Relaxed structures: HfNBr on PtSeS

In the stack, the two sheets are strained by up to about 3% to share a cell.

The stack (Br14Hf14N14Pt7S7Se7), relaxed in r2SCAN+rVV10:
63
Lattice="9.5371 0 0 -4.7685 8.2593 0 0 0 26.5393" pbc="T T F"
Se 2.043 0.394 7
Se 8.174 1.572 6.999
Se 4.769 2.754 6.996
Se 1.363 3.933 6.998
Se -2.043 5.113 6.998
Se 4.088 6.293 7
Se 0.68 7.473 6.998
Pt 0 0 8.356
Pt 6.129 1.18 8.354
Pt 2.726 2.361 8.353
Pt -0.682 3.539 8.352
Pt 5.451 4.719 8.354
Pt 2.044 5.9 8.352
Pt -1.363 7.08 8.353
S 4.085 0.787 9.581
S 0.687 1.967 9.575
S 6.814 3.142 9.579
S 3.408 4.332 9.575
S -0.003 5.505 9.566
S -3.407 6.683 9.581
S 2.721 7.869 9.579
Br 5.762 0.957 13.007
Br -0.376 2.138 13.014
Br 3.032 3.311 13.013
Br 6.439 4.5 13.01
Br 0.313 5.678 13.025
Br 3.719 6.853 13.009
Br -2.414 8.038 13.007
Hf 7.803 0.564 14.984
Hf 1.673 1.743 14.984
Hf 5.078 2.923 14.984
Hf -1.052 4.103 14.985
Hf 2.353 5.283 14.985
Hf 5.759 6.462 14.983
Hf -0.371 7.642 14.984
N 0.31 0.17 15.414
N 3.717 1.35 15.416
N 7.121 2.53 15.416
N 0.991 3.71 15.416
N 4.397 4.889 15.415
N -1.734 6.07 15.416
N 1.673 7.25 15.416
N 7.804 0.563 17.138
N 1.673 1.743 17.138
N 5.078 2.923 17.138
N -1.053 4.103 17.138
N 2.354 5.283 17.138
N 5.759 6.463 17.138
N -0.371 7.643 17.138
Hf 0.31 0.17 17.567
Hf 3.716 1.35 17.567
Hf 7.122 2.53 17.567
Hf 0.991 3.71 17.567
Hf 4.397 4.89 17.567
Hf -1.734 6.07 17.567
Hf 1.673 7.25 17.567
Br 5.76 0.956 19.54
Br -0.371 2.137 19.54
Br 3.035 3.316 19.54
Br 6.441 4.496 19.54
Br 0.311 5.676 19.54
Br 3.716 6.856 19.54
Br -2.415 8.036 19.54
